Relaxed point defects in Mn3Ga4 (P4/mmm)

Each is one defect in a periodic cell, named by the atoms that it adds and removes. Nearby atoms may have rearranged, and its site needn't be the most stable one. Unless it was free, the lattice is the bulk crystal's, which may come from another functional.

One Mn vacancy (Ga32Mn23, net moment 30.7 μB), relaxed in r2SCAN:
55
Lattice="0 -8.0307 6.6924 -8.0307 0 6.6924 -16.0615 -16.0615 13.3848" pbc="T T T"
Mn -4.015 -4.015 3.346
Ga -2.005 -4.066 4.942
Ga -4.066 -2.005 4.942
Mn -6.052 -6.052 6.583
Mn -4.015 -8.031 6.692
Mn -8.031 -4.015 6.692
Mn -4.015 -4.015 6.692
Ga -8.031 -10.001 8.38
Ga -4.066 -10.035 8.443
Ga -10.001 -8.031 8.38
Ga -6.06 -8.031 8.38
Ga -8.031 -6.06 8.38
Ga -10.035 -4.066 8.443
Mn -12.046 -12.046 10.039
Mn -8.031 -11.955 10.039
Mn -11.955 -8.031 10.039
Mn -8.031 -8.031 10.039
Mn -4.107 -8.031 10.039
Mn -8.031 -4.107 10.039
Ga -10.035 -11.996 11.634
Ga -6.026 -11.996 11.634
Ga -11.996 -10.035 11.634
Ga -11.996 -6.026 11.634
Ga -8.031 -10.001 11.697
Ga -10.001 -8.031 11.697
Ga -6.06 -8.031 11.697
Ga -8.031 -6.06 11.697
Mn -10.01 -14.082 13.275
Mn -14.082 -10.01 13.275
Mn -12.046 -16.061 13.385
Mn -16.061 -12.046 13.385
Mn -12.046 -12.046 13.385
Mn -16.061 -16.061 13.538
Mn -14.082 -14.082 13.495
Mn -10.01 -10.01 13.495
Ga -11.996 -18.066 15.135
Ga -11.996 -14.057 15.135
Ga -18.066 -11.996 15.135
Ga -14.057 -11.996 15.135
Ga -16.061 -18.043 15.324
Ga -18.043 -16.061 15.324
Ga -14.08 -16.061 15.324
Ga -16.061 -14.08 15.324
Ga -16.061 -18.043 18.138
Ga -18.043 -16.061 18.138
Ga -14.08 -16.061 18.138
Ga -16.061 -14.08 18.138
Ga -14.057 -20.127 18.327
Ga -20.127 -14.057 18.327
Mn -16.061 -16.061 19.924
Mn -18.041 -18.041 19.967
Mn -18.041 -22.113 20.187
Mn -22.113 -18.041 20.187
Ga -20.127 -22.088 21.828
Ga -22.088 -20.127 21.828
